Relaxed point defects in Rb3InO3 (P21/c)

Each is one defect in a periodic cell, named by the atoms that it adds and removes. Nearby atoms may have rearranged, and its site needn't be the most stable one. Unless it was free, the lattice is the bulk crystal's, which may come from another functional.

One O vacancy (In8O23Rb24, charge +2), relaxed in r2SCAN:
55
Lattice="7.7347 -7.1007 -0.0355 7.7347 7.1007 -0.0355 -0.764 0 11.3419" pbc="T T T"
O 1.934 -1.087 0.405
O 9.647 -1.104 0.465
In 8.935 -2.994 0.689
In 8.903 4.154 0.744
Rb 4.991 -1.257 0.782
Rb 12.55 -1.247 0.822
O 6.789 3.937 0.989
O 6.855 -3.292 1.061
Rb 7.903 -6.278 1.688
Rb 8.038 0.868 1.717
O 9.985 -4.178 1.965
Rb 12.369 2.24 2.096
Rb 4.829 2.175 2.161
O 9.785 3.208 2.309
Rb 2.659 -1.251 3.349
Rb 10.321 -1.357 3.412
O 5.21 -0.404 3.438
O 12.929 -0.51 3.537
Rb 7.026 4.337 3.71
Rb 7.053 -2.6 3.801
O 8.281 0.356 4.523
O 0.506 0.325 4.597
Rb 2.464 2.368 4.663
In 13.849 0.727 4.821
In 6.195 0.656 4.866
Rb 10.175 2.359 4.889
O 5.406 -4.521 5.137
O 5.429 2.525 5.198
O 9.275 -2.512 6.047
Rb 12.226 -2.213 6.346
In 0.564 -0.809 6.288
Rb 4.569 -2.222 6.412
In 8.559 -0.625 6.392
O 9.482 4.775 6.504
O 6.474 -0.26 6.769
O 14.253 -0.104 6.832
Rb 7.37 -4.112 7.345
Rb 7.643 2.598 7.472
O 9.543 0.399 7.835
Rb 4.325 1.402 7.778
Rb 12.039 1.371 7.84
O 4.893 3.895 8.947
O 4.907 -3.146 9.024
Rb 10.034 -2.23 9.093
Rb 2.324 -2.387 9.324
Rb 6.74 -0.868 9.551
Rb 6.589 6.154 9.656
O 7.893 -3.957 10.134
O 7.893 3.124 10.246
In 5.797 -4.215 10.51
Rb 9.795 1.133 10.475
In 5.779 2.903 10.492
O 4.989 1.043 10.761
O 12.726 1.042 10.834
Rb 2.114 1.313 10.841

One O vacancy (In8O23Rb24), loosely relaxed in r2SCAN:
55
Lattice="7.7347 -7.1007 -0.0355 7.7347 7.1007 -0.0355 -0.764 0 11.3419" pbc="T T T"
O 1.917 -1.081 0.377
O 9.643 -1.058 0.414
In 8.924 -2.944 0.691
In 8.915 4.155 0.734
Rb 4.862 -1.293 0.807
Rb 12.614 -1.269 0.817
O 6.844 -3.248 1.058
O 6.828 3.87 1.073
Rb 7.991 -6.264 1.714
Rb 8.012 0.879 1.722
O 9.973 -4.057 2.021
O 9.924 3.106 2.147
Rb 4.799 2.215 2.211
Rb 12.478 2.163 2.163
Rb 10.331 -1.363 3.423
O 5.184 -0.438 3.434
Rb 2.602 -1.349 3.509
O 12.877 -0.442 3.479
Rb 7.054 -2.648 3.845
Rb 7.124 4.481 3.97
O 0.537 0.307 4.528
O 8.241 0.351 4.517
Rb 2.43 2.353 4.736
Rb 10.2 2.319 4.821
In 6.15 0.62 4.872
In 13.955 0.611 4.869
O 5.448 -4.595 5.163
O 5.404 2.488 5.218
O 9.278 -2.461 6.064
O 9.24 4.671 6.11
Rb 4.443 -2.272 6.42
Rb 12.265 -2.242 6.392
In 8.541 -0.586 6.404
In 1.016 -0.408 6.575
O 6.443 -0.337 6.754
O 14.269 -0.292 6.755
Rb 7.418 -4.18 7.327
Rb 7.591 2.735 7.37
O 9.521 0.457 7.838
Rb 12.094 1.324 7.78
Rb 4.34 1.38 7.799
O 4.848 -3.153 9.053
Rb 2.23 -2.414 9.141
Rb 9.979 -2.19 9.084
O 4.783 3.925 9.074
Rb 6.645 6.165 9.541
Rb 6.684 -0.864 9.553
O 7.872 -3.902 10.148
O 7.845 3.159 10.21
In 5.784 -4.206 10.519
Rb 9.821 1.223 10.493
In 5.757 2.902 10.537
Rb 2.092 1.279 10.641
O 4.988 1.033 10.844
O 12.763 1.031 10.825

One O vacancy (In8O23Rb24, charge +1, atomic moments summing to 0.6 μB), relaxed in r2SCAN:
55
Lattice="7.7347 -7.1007 -0.0355 7.7347 7.1007 -0.0355 -0.764 0 11.3419" pbc="T T T"
O 9.679 -1.025 0.38
O 1.924 -1.024 0.507
In 8.935 4.191 0.717
In 8.927 -2.886 0.771
Rb 12.665 -1.22 0.798
Rb 4.86 -1.202 0.875
O 6.828 -3.134 1.071
O 6.856 3.886 1.085
Rb 8.039 -6.169 1.747
Rb 7.95 0.878 1.732
O 9.991 3.031 2.007
Rb 4.693 2.253 2.195
Rb 12.575 2.272 2.2
O 9.862 -3.89 2.266
Rb 10.369 -1.266 3.434
O 12.925 -0.365 3.444
Rb 2.604 -1.311 3.478
O 5.173 -0.401 3.549
Rb 7.055 4.532 3.849
Rb 7.116 -2.62 3.908
O 0.526 0.394 4.58
O 8.266 0.377 4.553
Rb 10.197 2.421 4.685
In 6.179 0.709 4.914
In 13.912 0.687 4.874
Rb 2.459 2.379 4.924
O 5.425 -4.543 5.247
O 5.441 2.586 5.185
O 9.285 4.663 6.086
O 9.307 -2.359 6.254
Rb 4.536 -2.176 6.442
Rb 12.23 -2.204 6.401
In 0.82 -0.556 6.46
In 8.595 -0.463 6.464
O 14.195 -0.259 6.763
O 6.542 -0.163 6.849
Rb 7.612 -4.367 7.445
Rb 7.392 3.018 7.365
Rb 12.069 1.435 7.798
O 1.803 0.477 7.899
Rb 4.339 1.398 7.872
O 4.848 -3.138 9.045
O 4.863 4.016 9.068
Rb 9.996 -2.327 9.196
Rb 2.279 -2.157 9.15
Rb 6.628 -0.885 9.631
Rb 6.719 6.292 9.59
O 7.884 3.239 10.165
O 7.881 -3.898 10.26
Rb 2.084 1.24 10.541
In 5.79 2.953 10.537
In 5.781 -4.138 10.554
O 12.734 1.099 10.81
Rb 9.853 1.376 10.777
O 5.022 1.094 10.881
